Relaxed structures: I41/amd YVO4(100) on I41/amd GdVO4(100)

1 cell of YVO4(100) on 1 of GdVO4(100), with [001] along [001]; the film is strained by +0.8% and +0.5% in the plane and −0.1% along its normal. The learned potential PET-MAD placed the film on the substrate, for up to three pairs of terminations. DFT then relaxed up to 6 Å on each side of the interface, with the rest of the substrate held and the rest of the film rigid, and the same atoms of each slab alone.

The interface (12 Gd, 96 O, 24 V and 12 Y atoms), relaxed in r2SCAN+rVV10:
144
Lattice="6.3167 0 0 0 7.1589 0 0 0 56" pbc="T T F"
O 5.899 0 7.225
O 5.159 3.576 7.224
O 3.599 1.302 8.356
O 1.143 2.271 8.355
V 0.002 3.577 8.408
O 1.143 4.884 8.351
O 3.602 5.85 8.354
V 4.741 7.156 8.411
Gd 3.21 3.575 8.541
Gd 1.531 7.156 8.54
O 5.246 3.579 9.782
O 5.814 7.153 9.784
O 2.688 3.58 10.707
O 2.052 7.155 10.708
V 3.167 0 12.013
O 4.253 1.313 12.022
O 0.488 2.265 12.022
V 1.573 3.579 12.012
Gd 4.745 3.579 11.999
O 0.484 4.891 12.023
O 4.253 5.845 12.026
Gd 6.313 7.158 12.001
O 2.066 0 13.312
O 2.671 3.579 13.312
O 5.83 0 14.259
O 5.225 3.579 14.259
Gd 1.579 0 15.575
V 4.737 0 15.575
O 3.646 1.316 15.575
O 1.092 2.263 15.575
V 0 3.579 15.575
Gd 3.158 3.579 15.575
O 1.092 4.895 15.575
O 3.646 5.843 15.575
O 5.83 0 16.891
O 5.225 3.579 16.891
O 2.066 0 17.838
O 2.671 3.579 17.838
Gd 0 0 19.154
V 3.158 0 19.154
O 4.25 1.316 19.154
O 0.487 2.263 19.154
V 1.579 3.579 19.154
Gd 4.737 3.579 19.154
O 0.487 4.895 19.154
O 4.25 5.843 19.154
O 2.066 0 20.47
O 2.671 3.579 20.47
O 5.83 0 21.418
O 5.225 3.579 21.418
Gd 1.578 -0.001 22.732
V 4.737 -0.001 22.728
O 3.647 1.311 22.73
O 1.091 2.267 22.729
V 0.001 3.579 22.727
Gd 3.16 3.579 22.732
O 1.092 4.89 22.73
O 3.647 5.847 22.729
O 5.226 3.579 24.038
O 5.829 7.157 24.038
O 2.672 3.578 24.998
O 2.067 7.156 24.998
O 4.249 1.308 26.303
O 0.491 2.265 26.302
V 1.581 3.576 26.309
Gd 4.738 3.576 26.302
O 0.49 4.887 26.304
O 4.249 5.845 26.303
Gd 0.002 7.156 26.302
V 3.159 7.156 26.309
O 2.673 3.575 27.621
O 2.067 7.156 27.621
O 5.227 3.574 28.56
O 5.83 7.154 28.56
O 3.641 1.311 29.858
O 1.1 2.257 29.857
V 0.013 3.574 29.863
Y 3.17 3.574 29.857
O 1.099 4.891 29.857
O 3.641 5.837 29.856
Y 1.571 7.153 29.857
V 4.728 7.153 29.863
O 5.227 3.573 31.168
O 5.831 7.153 31.168
O 2.673 3.572 32.087
O 2.068 7.151 32.087
O 4.253 1.308 33.4
O 0.488 2.256 33.399
V 1.576 3.572 33.397
Y 4.732 3.571 33.395
O 0.487 4.887 33.397
O 4.255 5.835 33.396
Y 0.01 7.151 33.395
V 3.166 7.15 33.397
O 2.684 3.575 34.7
O 2.058 7.147 34.7
O 5.216 3.571 35.627
O 5.842 7.152 35.627
O 3.624 1.286 36.938
O 1.114 2.275 36.936
V 0.004 3.571 36.938
Y 3.166 3.571 36.938
O 1.112 4.868 36.941
O 3.632 5.854 36.938
Y 1.576 7.15 36.938
V 4.738 7.152 36.938
O 5.216 3.567 38.25
O 5.842 7.154 38.25
O 2.684 3.572 39.176
O 2.058 7.151 39.177
O 4.271 1.289 40.491
O 0.474 2.274 40.488
V 1.579 3.573 40.488
Y 4.734 3.571 40.488
O 0.465 4.866 40.488
O 4.272 5.854 40.485
Y 0.007 7.15 40.488
V 3.163 7.15 40.488
O 2.684 3.575 41.8
O 2.058 7.147 41.8
O 5.216 3.571 42.726
O 5.842 7.152 42.726
O 3.648 1.303 44.019
O 1.093 2.259 44.016
V 0.005 3.571 44.025
Y 3.155 3.571 44.047
O 1.092 4.885 44.02
O 3.654 5.837 44.02
Y 1.59 7.151 44.049
V 4.738 7.151 44.025
O 5.212 3.567 45.333
O 5.849 7.152 45.334
O 2.657 3.567 46.263
O 2.09 7.15 46.264
Y 4.691 3.569 47.504
Y 0.054 7.146 47.503
V 1.583 3.568 47.635
V 3.163 7.149 47.637
O 4.304 1.296 47.693
O 0.445 2.262 47.69
O 0.441 4.873 47.688
O 4.305 5.843 47.689
O 2.742 3.572 48.821
O 2.003 7.146 48.822

The strained slab of I41/amd YVO4(100) alone (48 O, 12 V and 12 Y atoms), relaxed in r2SCAN+rVV10:
72
Lattice="6.3167 0 0 0 7.1589 0 0 0 33.6" pbc="T T F"
O 5.163 3.567 6.69
O 5.899 7.147 6.69
O 3.605 1.298 7.83
O 1.141 2.258 7.829
O 1.141 4.877 7.829
O 3.606 5.837 7.829
V 0.002 3.567 7.88
V 4.744 7.147 7.88
Y 3.212 3.567 8.006
Y 1.533 7.147 8.006
O 5.253 3.567 9.253
O 5.809 7.147 9.254
O 2.691 3.568 10.177
O 2.054 7.147 10.177
O 4.247 1.305 11.495
O 0.497 2.252 11.494
V 1.581 3.568 11.487
Y 4.748 3.568 11.469
O 0.495 4.883 11.492
O 4.249 5.831 11.492
V 3.163 7.147 11.487
Y 6.313 7.147 11.47
O 2.685 3.571 12.787
O 2.059 7.144 12.787
O 5.217 3.568 13.713
O 5.843 7.149 13.713
O 3.624 1.283 15.025
O 1.115 2.272 15.022
V 0.005 3.567 15.025
Y 3.166 3.568 15.025
O 1.113 4.865 15.028
O 3.633 5.851 15.025
Y 1.577 7.147 15.025
V 4.739 7.149 15.025
O 5.217 3.564 16.337
O 5.843 7.151 16.337
O 2.685 3.569 17.263
O 2.058 7.148 17.263
O 4.272 1.285 18.578
O 0.475 2.271 18.575
V 1.58 3.57 18.575
Y 4.735 3.568 18.575
O 0.466 4.863 18.575
O 4.273 5.851 18.572
Y 0.008 7.147 18.575
V 3.163 7.147 18.575
O 2.685 3.571 19.887
O 2.059 7.144 19.886
O 5.217 3.568 20.813
O 5.843 7.149 20.813
O 3.649 1.3 22.105
O 1.094 2.256 22.102
V 0.006 3.568 22.111
Y 3.155 3.567 22.134
O 1.093 4.881 22.107
O 3.654 5.834 22.106
Y 1.591 7.148 22.136
V 4.739 7.148 22.112
O 5.213 3.563 23.42
O 5.85 7.149 23.421
O 2.658 3.564 24.35
O 2.09 7.147 24.351
Y 4.691 3.566 25.59
Y 0.055 7.143 25.589
V 1.584 3.565 25.722
V 3.163 7.146 25.724
O 4.305 1.293 25.78
O 0.446 2.259 25.776
O 0.442 4.87 25.775
O 4.306 5.84 25.776
O 2.743 3.569 26.908
O 2.004 7.143 26.909
